Relaxed structures: NaBaNb2O6

The amount of Sr in NaBaNb2O6 was varied, by putting it in place of one Ba atom in cells of 60 and 40 atoms. In each cell the atoms and the lattice relaxed.

NaBaNb2O6 (P4/mmm), relaxed in HSE06:
{"group": "P4/mmm", "cell": {"a": 5.668, "c": 4.019}, "sites": [["Ba", "1c", 0.5, 0.5, 0], ["Na", "1a", 0, 0, 0], ["Nb", "2e", 0, 0.5, 0.5], ["O", "2f", 0, 0.5, 0], ["O", "4k", 0.2514, 0.2514, 0.5]]}

NaBaNb2O6 (P4/mmm), relaxed in HSEsol:
{"group": "P4/mmm", "cell": {"a": 5.633, "c": 3.994}, "sites": [["Ba", "1c", 0.5, 0.5, 0], ["Na", "1a", 0, 0, 0], ["Nb", "2e", 0, 0.5, 0.5], ["O", "2f", 0, 0.5, 0], ["O", "4k", 0.2516, 0.2516, 0.5]]}

Sr substituting for Ba in NaBaNb2O6 (P4/mmm), 16.7% Sr, relaxed in r2SCAN:
{"group": "I4/mmm", "cell": {"a": 8.043, "c": 24.175}, "sites": [["Ba", "2b", 0, 0, 0.5], ["Ba", "4e", 0, 0, 0.1665], ["Ba", "4e", 0, 0, 0.3338], ["Na", "4c", 0, 0.5, 0], ["Na", "8g", 0, 0.5, 0.1678], ["Nb", "8f", 0.25, 0.25, 0.25], ["Nb", "16m", 0.2491, 0.2491, 0.0829], ["O", "8h", 0.2479, 0.2479, 0], ["O", "16m", 0.2492, 0.2492, 0.1664], ["O", "16n", 0, 0.2454, 0.082], ["O", "16n", 0, 0.2489, 0.2503], ["O", "16n", 0, 0.2496, 0.4171], ["Sr", "2a", 0, 0, 0]]}

Sr substituting for Ba in NaBaNb2O6 (P4/mmm), 16.7% Sr, relaxed in PBEsol:
{"group": "I4/mmm", "cell": {"a": 8.013, "c": 24.074}, "sites": [["Ba", "2b", 0, 0, 0.5], ["Ba", "4e", 0, 0, 0.1665], ["Ba", "4e", 0, 0, 0.3337], ["Na", "4c", 0, 0.5, 0], ["Na", "8g", 0, 0.5, 0.1675], ["Nb", "8f", 0.25, 0.25, 0.25], ["Nb", "16m", 0.2493, 0.2493, 0.083], ["O", "8h", 0.2482, 0.2482, 0], ["O", "16m", 0.2492, 0.2492, 0.1664], ["O", "16n", 0, 0.2453, 0.0821], ["O", "16n", 0, 0.2484, 0.2503], ["O", "16n", 0, 0.249, 0.417], ["Sr", "2a", 0, 0, 0]]}

Sr substituting for Ba in NaBaNb2O6 (P4/mmm), 16.7% Sr, relaxed in HSE06:
{"group": "I4/mmm", "cell": {"a": 8.008, "c": 24.068}, "sites": [["Ba", "2b", 0, 0, 0.5], ["Ba", "4e", 0, 0, 0.1665], ["Ba", "4e", 0, 0, 0.3337], ["Na", "4c", 0, 0.5, 0], ["Na", "8g", 0, 0.5, 0.1676], ["Nb", "8f", 0.25, 0.25, 0.25], ["Nb", "16m", 0.2492, 0.2492, 0.0829], ["O", "8h", 0.248, 0.248, 0], ["O", "16m", 0.2493, 0.2493, 0.1664], ["O", "16n", 0, 0.2456, 0.0821], ["O", "16n", 0, 0.2488, 0.2502], ["O", "16n", 0, 0.2495, 0.417], ["Sr", "2a", 0, 0, 0]]}

Sr substituting for Ba in NaBaNb2O6 (P4/mmm), 16.7% Sr, relaxed in HSEsol:
{"group": "I4/mmm", "cell": {"a": 7.959, "c": 23.917}, "sites": [["Ba", "2b", 0, 0, 0.5], ["Ba", "4e", 0, 0, 0.1665], ["Ba", "4e", 0, 0, 0.3337], ["Na", "4c", 0, 0.5, 0], ["Na", "8g", 0, 0.5, 0.1675], ["Nb", "8f", 0.25, 0.25, 0.25], ["Nb", "16m", 0.2492, 0.2492, 0.0829], ["O", "8h", 0.2481, 0.2481, 0], ["O", "16m", 0.2493, 0.2493, 0.1664], ["O", "16n", 0, 0.2454, 0.082], ["O", "16n", 0, 0.2486, 0.2502], ["O", "16n", 0, 0.2493, 0.417], ["Sr", "2a", 0, 0, 0]]}

Sr substituting for Ba in NaBaNb2O6 (P4/mmm), 25% Sr, relaxed in r2SCAN:
{"group": "I4/mmm", "cell": {"a": 11.367, "c": 8.051}, "sites": [["Ba", "2a", 0, 0, 0], ["Ba", "4c", 0, 0.5, 0], ["Na", "8h", 0.2465, 0.2465, 0.5], ["Nb", "16n", 0, 0.2492, 0.2508], ["O", "8i", 0, 0.2483, 0], ["O", "8j", 0, 0.2487, 0.5], ["O", "16k", 0.1249, 0.3751, 0.25], ["O", "16m", 0.1228, 0.1228, 0.2549], ["Sr", "2b", 0, 0, 0.5]]}

Sr substituting for Ba in NaBaNb2O6 (P4/mmm), 25% Sr, relaxed in PBEsol:
{"group": "I4/mmm", "cell": {"a": 11.324, "c": 8.018}, "sites": [["Ba", "2a", 0, 0, 0], ["Ba", "4c", 0, 0.5, 0], ["Na", "8h", 0.2474, 0.2474, 0.5], ["Nb", "16n", 0, 0.2493, 0.2507], ["O", "8i", 0, 0.2485, 0], ["O", "8j", 0, 0.2488, 0.5], ["O", "16k", 0.1246, 0.3754, 0.25], ["O", "16m", 0.1228, 0.1228, 0.2544], ["Sr", "2b", 0, 0, 0.5]]}

Sr substituting for Ba in NaBaNb2O6 (P4/mmm), 25% Sr, relaxed in HSE06:
{"group": "I4/mmm", "cell": {"a": 11.318, "c": 8.015}, "sites": [["Ba", "2a", 0, 0, 0], ["Ba", "4c", 0, 0.5, 0], ["Na", "8h", 0.2471, 0.2471, 0.5], ["Nb", "16n", 0, 0.2492, 0.2507], ["O", "8i", 0, 0.2485, 0], ["O", "8j", 0, 0.2486, 0.5], ["O", "16k", 0.1248, 0.3752, 0.25], ["O", "16m", 0.1229, 0.1229, 0.2545], ["Sr", "2b", 0, 0, 0.5]]}

Sr substituting for Ba in NaBaNb2O6 (P4/mmm), 25% Sr, relaxed in HSEsol:
{"group": "I4/mmm", "cell": {"a": 11.249, "c": 7.964}, "sites": [["Ba", "2a", 0, 0, 0], ["Ba", "4c", 0, 0.5, 0], ["Na", "8h", 0.2472, 0.2472, 0.5], ["Nb", "16n", 0, 0.2492, 0.2507], ["O", "8i", 0, 0.2485, 0], ["O", "8j", 0, 0.2487, 0.5], ["O", "16k", 0.1247, 0.3753, 0.25], ["O", "16m", 0.1228, 0.1228, 0.2545], ["Sr", "2b", 0, 0, 0.5]]}
